Relaxed point defects in ZnMgSiO4 (I212121)

Each is one defect in a periodic cell, named by the atoms that it adds and removes. Nearby atoms may have rearranged, and its site needn't be the most stable one. Unless it was free, the lattice is the bulk crystal's, which may come from another functional.

Si in place of one O atom (Mg8O31Si9Zn8, charge +5, atomic moments summing to 0.7 μB), loosely relaxed in r2SCAN:
56
Lattice="0 6.8579 6.5073 0 -6.8579 6.5073 7.0862 0 6.5073" pbc="T T T"
Mg 1.853 -0.635 3.182
O 0.184 0.338 3.205
Si 0.049 1.63 4.166
O 1.455 -1.908 4.62
Zn 4.473 0.359 4.835
O 1.46 1.728 4.998
Si 0.013 -1.829 5.257
Si 0.099 5.202 5.882
O 3.363 -0.467 6.138
Si 4.299 -1.726 6.484
Mg 1.767 0.576 6.538
O 0.132 -0.693 6.63
O 0.12 3.757 6.627
O 0.286 6.507 6.799
O 5.028 -1.697 7.908
O 4.912 1.492 7.935
O 2.068 -4.839 7.97
O 2.173 1.605 8.113
Zn 6.069 -0.033 8.249
Zn 1.28 3.387 8.203
O 2.437 4.995 8.327
Si 3.366 -4.861 8.92
Zn 1.37 -3.271 8.944
Si 3.615 1.566 8.909
Mg 5.213 -2.844 9.498
O 3.506 -6.349 9.652
O 3.206 -3.484 9.819
O 3.554 0.211 9.834
O 3.685 2.922 9.805
O 6.876 3.054 9.847
Mg 1.704 -0.177 10.096
Mg 5.205 3.977 10.183
O 5.713 -1.659 11.021
O 1.269 -1.688 11.24
O 5.659 -5.058 11.329
O 1.339 1.552 11.291
Zn 2.432 3.238 11.253
Zn 4.666 -0.033 11.373
Zn 2.315 -3.366 11.638
O 5.844 1.49 11.649
O 5.58 5.312 11.745
O 3.821 3.656 12.577
O 3.782 -3.002 12.855
Mg 5.282 -4.222 12.991
O 6.863 -3.02 13.005
O 3.706 -0.249 13.14
Mg 1.844 0.746 13.05
Mg 5.529 2.703 13.084
Si 3.655 -1.731 13.818
Si 6.807 -1.886 14.207
O 5.243 -1.746 14.772
O 4.852 2.162 14.781
Zn 5.322 0.311 15.039
O 6.966 0.366 16.024
O 7.056 3.151 16.135
Si 7.022 1.756 16.939

Si in place of one O atom (Mg8O31Si9Zn8, charge -1, atomic moments summing to 0.6 μB), loosely relaxed in r2SCAN:
56
Lattice="0 6.8579 6.5073 0 -6.8579 6.5073 7.0862 0 6.5073" pbc="T T T"
Mg 1.782 -0.6 3.244
O 0.083 0.423 3.184
Si 0.138 1.837 4.019
O 1.439 -1.798 4.725
Zn 4.677 -0.019 4.79
O 1.405 1.773 5.03
Si 0.045 -1.774 5.572
O 3.576 -3.05 6.343
O 3.52 -0.334 6.341
O 0.15 -0.463 6.526
Mg 1.791 0.551 6.506
O 0.019 6.516 6.742
Si 3.553 -1.69 7.249
O 2.177 1.686 8.037
Zn 1.118 -3.236 8.075
O 4.95 1.695 8.05
Zn 1.144 3.367 8.137
O 2.073 -4.96 8.165
O 4.908 -1.699 8.164
O 2.191 -1.627 8.167
Zn 5.887 -0.018 8.222
O 2.22 4.953 8.406
Si 3.554 1.675 8.917
Si 3.436 -4.953 9.089
Mg 5.259 -2.965 9.632
O 0.129 -3.658 9.651
O 3.569 0.268 9.736
Mg 1.77 -0.557 9.802
O 3.423 -6.394 9.877
O 3.569 2.956 9.903
Mg 5.359 3.776 10.038
O 3.432 -3.636 10.06
O 5.813 -1.734 11.113
Zn 4.957 0.082 11.116
O 1.31 1.63 11.344
O 5.782 1.996 11.278
O 5.695 -5.188 11.413
O 1.345 -1.628 11.403
Zn 2.363 3.326 11.363
O 5.719 5.185 11.385
Zn 2.337 -3.313 11.587
Si 7.067 5.181 12.306
Mg 5.326 -4.047 12.999
O 3.612 -3.117 13.029
O 7.062 -3.137 12.993
Mg 5.273 2.757 13.048
Si 3.925 0.128 13.102
Mg 1.553 0.824 13.086
O 7.02 3.786 13.159
Si 3.646 -1.855 14.094
Zn 5.877 -0.198 14.493
O 4.863 2.181 14.862
O 5.03 -2.055 14.962
O 7.061 0.322 16.016
O 7.054 3.065 16.146
Si 7.024 1.665 16.955

Si in place of one Mg atom (Mg7O32Si9Zn8, charge +2), relaxed in r2SCAN:
56
Lattice="0 6.8579 6.5073 0 -6.8579 6.5073 7.0862 0 6.5073" pbc="T T T"
O 0.089 0.361 3.097
Mg 1.732 -0.684 3.285
Si 0.009 1.706 4.028
O 1.338 -1.801 4.813
Zn 4.612 -0.023 4.849
O 1.366 1.726 4.945
Si 0.089 5.118 5.689
O 3.649 -3.114 6.395
O 3.465 -0.394 6.368
Mg 1.77 0.594 6.5
O 0.074 -0.395 6.634
O 0.384 6.544 6.636
Si 3.569 -1.743 7.283
O 2.138 -5.269 7.806
Zn 1.083 -3.388 8.117
O 2.173 1.723 8.057
O 4.893 1.664 8.056
O 2.202 -1.802 8.186
O 4.945 -1.679 8.196
Zn 5.914 0.003 8.18
Zn 1.114 3.359 8.19
O 2.139 5.038 8.261
Si 3.544 -5.23 8.855
Si 3.533 1.706 8.971
O 7.017 3.065 9.62
O 3.547 -3.849 9.709
Mg 1.807 -0.683 9.714
O 0.121 0.324 9.702
O 3.417 -6.534 9.807
Mg 5.313 -2.86 9.754
Mg 5.313 4.085 9.753
O 3.448 0.362 9.903
O 3.61 3.063 9.888
Zn 2.427 -3.498 11.319
O 1.401 -1.817 11.251
O 5.681 -1.681 11.314
Zn 4.717 0.002 11.315
O 5.787 5.234 11.345
Zn 2.46 3.473 11.39
O 5.728 -5.265 11.55
O 5.735 1.663 11.45
O 1.401 1.583 11.7
Si 7.059 -1.743 12.225
O 3.59 -3.019 12.832
O 3.151 -0.314 12.878
Mg 5.261 -4.047 13.028
Si 1.769 0.611 13.008
Mg 5.365 2.807 12.986
O 6.982 -3.117 13.109
O 7.036 3.837 13.182
Si 3.449 -1.739 13.82
O 4.898 1.592 14.467
O 4.841 -1.623 14.668
Zn 6.014 -0.023 14.661
O 7.079 3.009 16.305
Si 7.082 1.629 17.159

Si in place of one Zn atom (Mg8O32Si9Zn7, charge +2), loosely relaxed in r2SCAN:
56
Lattice="0 6.8579 6.5073 0 -6.8579 6.5073 7.0862 0 6.5073" pbc="T T T"
O 0.064 0.362 3.132
Mg 1.727 -0.645 3.308
Si 0.008 1.72 4.04
Zn 4.633 -0.069 4.904
O 1.305 -1.662 4.976
O 1.373 1.743 4.966
Si 0 5.142 5.708
O 3.58 -3.098 6.401
O 3.448 -0.36 6.395
Mg 1.758 0.603 6.51
O 0.051 6.5 6.616
Si 3.511 -1.719 7.299
O 2.235 -5.108 7.98
Zn 1.155 -3.453 8.145
Zn 5.93 0.005 8.132
O 2.119 1.736 8.072
O 4.88 1.692 8.073
Zn 1.148 3.455 8.104
O 2.119 -1.729 8.181
O 4.877 -1.675 8.2
O 2.233 5.107 8.261
Si 3.523 -5.217 8.966
Si 3.504 1.725 8.963
O 7.032 3.075 9.637
Mg 1.755 -0.607 9.748
O 3.68 -3.846 9.823
Mg 5.285 -2.713 9.779
Mg 5.316 4.004 9.767
O 3.447 -6.547 9.881
O 3.439 0.365 9.862
O 3.572 3.103 9.863
O 1.371 -1.739 11.298
O 5.687 -1.61 11.346
Zn 4.639 0.067 11.34
O 1.301 1.662 11.28
O 5.734 5.17 11.278
O 5.683 -5.247 11.413
Zn 2.43 -3.427 11.38
Zn 2.364 3.427 11.389
O 5.734 1.69 11.473
Si 6.985 -1.717 12.304
O 3.686 -3.012 12.931
O 3.454 -0.31 12.875
Mg 1.725 0.632 12.942
Mg 5.288 -4.15 12.985
Mg 5.314 2.839 12.993
O 7.018 3.788 13.126
O 6.92 -3.064 13.2
O 6.932 -0.322 13.355
Si 3.525 -1.64 13.787
O 4.975 1.378 14.513
Si 5.91 -0.002 14.634
O 4.974 -1.381 14.754
O 6.932 0.32 15.913
O 6.919 3.063 16.069
Si 6.983 1.717 16.964
